Relaxed surfaces of Nb2GaC (P63/mmc)

Miller indices refer to the conventional cell with roughly a = 3.1 Å, c = 13.6 Å. A slab's termination, or an adsorbate's site, needn't be the most stable one. Unless it was free, the lattice is the bulk crystal's, which may come from another functional.

A (10-11) slab (8 C, 8 Ga and 16 Nb atoms), relaxed in r2SCAN with the first 13 atoms held:
32
Lattice="3.1387 0 0 1.5694 13.8213 0 0 0 26.3467" pbc="T T F"
C 3.139 12.218 11.183
Ga 1.569 8.718 11.406
Nb 3.139 6.414 11.868
Nb 1.569 13.236 12.312
C 1.569 5.04 12.516
Nb 3.139 10.665 12.72
Nb 3.139 3.665 13.164
Ga 1.569 1.362 13.627
C 1.569 11.683 13.849
Ga 3.139 8.183 14.071
Nb 1.569 5.88 14.533
Nb 3.139 12.701 14.977
C 3.139 4.505 15.181
Nb 3.139 11.666 7.655
C 1.569 12.83 8.435
Ga 3.139 9.113 8.711
Nb 1.569 6.913 9.363
C 3.139 5.501 9.731
Nb 3.139 13.704 9.652
Nb 1.569 11.173 10.061
Nb 1.57 4.241 10.523
Ga 3.139 1.912 10.863
Nb 1.57 10.18 15.497
Nb 1.569 3.146 15.804
Ga 3.139 0.851 16.214
Ga 1.569 7.662 16.69
C 3.139 11.122 16.65
Nb 3.138 5.269 17.19
Nb 1.57 12.294 17.511
C 1.569 4.005 17.969
Nb 3.138 2.577 18.304
Ga 1.569 0.336 18.872
